Relaxed structures from a DFT study of Ru (P63/mmc); in uniaxial strain normal to (11-20)

They can include metastable forms, forms that only their symmetry keeps from distorting, and reference structures, such as a clean host or a free molecule. Many lattices were held, and may come from another functional.

The crystal (Ru), relaxed in r2SCAN with its uniaxial tensile strain held at 1.2% and no other strain:
{"group": "Cmcm", "cell": {"a": 2.737, "b": 4.684, "c": 4.26}, "sites": [["Ru", "4c", 0, 0.3329, 0.75]]}

The crystal (Ru), relaxed in r2SCAN with its uniaxial tensile strain held at 3% and no other strain:
{"group": "Cmcm", "cell": {"a": 2.785, "b": 4.684, "c": 4.26}, "sites": [["Ru", "4c", 0, 0.3321, 0.75]]}

The crystal (Ru), relaxed in r2SCAN with its uniaxial tensile strain held at 6% and no other strain:
{"group": "Cmcm", "cell": {"a": 2.866, "b": 4.684, "c": 4.26}, "sites": [["Ru", "4c", 0, 0.3313, 0.75]]}

The crystal (Ru), relaxed in r2SCAN with its uniaxial tensile strain held at 9% and no other strain:
{"group": "Cmcm", "cell": {"a": 2.948, "b": 4.684, "c": 4.26}, "sites": [["Ru", "4c", 0, 0.1691, 0.25]]}

The crystal (Ru), relaxed in r2SCAN with its uniaxial tensile strain held at 12% and no other strain:
{"group": "Cmcm", "cell": {"a": 3.029, "b": 4.684, "c": 4.26}, "sites": [["Ru", "4c", 0, 0.3302, 0.75]]}

The crystal (Ru), relaxed in r2SCAN with its uniaxial tensile strain held at 15% and no other strain:
{"group": "Cmcm", "cell": {"a": 3.11, "b": 4.684, "c": 4.26}, "sites": [["Ru", "4c", 0, 0.3297, 0.75]]}

The crystal (Ru), relaxed in r2SCAN with its uniaxial tensile strain held at 21% and no other strain:
{"group": "Cmcm", "cell": {"a": 3.272, "b": 4.684, "c": 4.26}, "sites": [["Ru", "4c", 0, 0.3292, 0.75]]}

The crystal (Ru), relaxed in r2SCAN with its uniaxial tensile strain held at 24% and no other strain:
{"group": "Cmcm", "cell": {"a": 3.353, "b": 4.684, "c": 4.26}, "sites": [["Ru", "4c", 0, 0.3286, 0.75]]}

The crystal (Ru), relaxed in r2SCAN with its uniaxial tensile strain held at 18% and no other strain:
{"group": "Cmcm", "cell": {"a": 3.191, "b": 4.684, "c": 4.26}, "sites": [["Ru", "4c", 0, 0.1706, 0.25]]}

The crystal (Ru), relaxed in PBEsol with its uniaxial tensile strain held at 1.2% and no other strain:
{"group": "Cmcm", "cell": {"a": 2.724, "b": 4.662, "c": 4.247}, "sites": [["Ru", "4c", 0, 0.3329, 0.75]]}

The crystal (Ru), relaxed in PBEsol with its uniaxial tensile strain held at 3% and no other strain:
{"group": "Cmcm", "cell": {"a": 2.773, "b": 4.662, "c": 4.247}, "sites": [["Ru", "4c", 0, 0.3321, 0.75]]}

The crystal (Ru), relaxed in PBEsol with its uniaxial tensile strain held at 6% and no other strain:
{"group": "Cmcm", "cell": {"a": 2.853, "b": 4.662, "c": 4.247}, "sites": [["Ru", "4c", 0, 0.3315, 0.75]]}

The crystal (Ru), relaxed in PBEsol with its uniaxial tensile strain held at 9% and no other strain:
{"group": "Cmcm", "cell": {"a": 2.934, "b": 4.662, "c": 4.247}, "sites": [["Ru", "4c", 0, 0.3307, 0.75]]}

The crystal (Ru), relaxed in PBEsol with its uniaxial tensile strain held at 12% and no other strain:
{"group": "Cmcm", "cell": {"a": 3.015, "b": 4.662, "c": 4.247}, "sites": [["Ru", "4c", 0, 0.3299, 0.75]]}

The crystal (Ru), relaxed in PBEsol with its uniaxial tensile strain held at 15% and no other strain:
{"group": "Cmcm", "cell": {"a": 3.096, "b": 4.662, "c": 4.247}, "sites": [["Ru", "4c", 0, 0.3293, 0.75]]}

The crystal (Ru), relaxed in PBEsol with its uniaxial tensile strain held at 21% and no other strain:
{"group": "Cmcm", "cell": {"a": 3.257, "b": 4.662, "c": 4.247}, "sites": [["Ru", "4c", 0, 0.3283, 0.75]]}

The crystal (Ru), relaxed in PBEsol with its uniaxial tensile strain held at 24% and no other strain:
{"group": "Cmcm", "cell": {"a": 3.338, "b": 4.662, "c": 4.247}, "sites": [["Ru", "4c", 0, 0.3274, 0.75]]}

The crystal (Ru), relaxed in PBEsol with its uniaxial tensile strain held at 18% and no other strain:
{"group": "Cmcm", "cell": {"a": 3.176, "b": 4.662, "c": 4.247}, "sites": [["Ru", "4c", 0, 0.3288, 0.75]]}

The crystal (Ru), relaxed in RPBE with its uniaxial tensile strain held at 1.2% and no other strain:
{"group": "Cmcm", "cell": {"a": 2.768, "b": 4.737, "c": 4.311}, "sites": [["Ru", "4c", 0, 0.167, 0.25]]}

The crystal (Ru), relaxed in RPBE with its uniaxial tensile strain held at 3% and no other strain:
{"group": "Cmcm", "cell": {"a": 2.817, "b": 4.737, "c": 4.311}, "sites": [["Ru", "4c", 0, 0.3322, 0.75]]}

The crystal (Ru), relaxed in RPBE with its uniaxial tensile strain held at 6% and no other strain:
{"group": "Cmcm", "cell": {"a": 2.899, "b": 4.737, "c": 4.311}, "sites": [["Ru", "4c", 0, 0.3317, 0.75]]}

The crystal (Ru), relaxed in RPBE with its uniaxial tensile strain held at 9% and no other strain:
{"group": "Cmcm", "cell": {"a": 2.981, "b": 4.737, "c": 4.311}, "sites": [["Ru", "4c", 0, 0.3309, 0.75]]}

The crystal (Ru), relaxed in RPBE with its uniaxial tensile strain held at 12% and no other strain:
{"group": "Cmcm", "cell": {"a": 3.063, "b": 4.737, "c": 4.311}, "sites": [["Ru", "4c", 0, 0.1697, 0.25]]}

The crystal (Ru), relaxed in RPBE with its uniaxial tensile strain held at 15% and no other strain:
{"group": "Cmcm", "cell": {"a": 3.145, "b": 4.737, "c": 4.311}, "sites": [["Ru", "4c", 0, 0.1702, 0.25]]}

The crystal (Ru), relaxed in RPBE with its uniaxial tensile strain held at 21% and no other strain:
{"group": "Cmcm", "cell": {"a": 3.309, "b": 4.737, "c": 4.311}, "sites": [["Ru", "4c", 0, 0.329, 0.75]]}

The crystal (Ru), relaxed in RPBE with its uniaxial tensile strain held at 24% and no other strain:
{"group": "Cmcm", "cell": {"a": 3.391, "b": 4.737, "c": 4.311}, "sites": [["Ru", "4c", 0, 0.3283, 0.75]]}

The crystal (Ru), relaxed in RPBE with its uniaxial tensile strain held at 18% and no other strain:
{"group": "Cmcm", "cell": {"a": 3.227, "b": 4.737, "c": 4.311}, "sites": [["Ru", "4c", 0, 0.1706, 0.25]]}
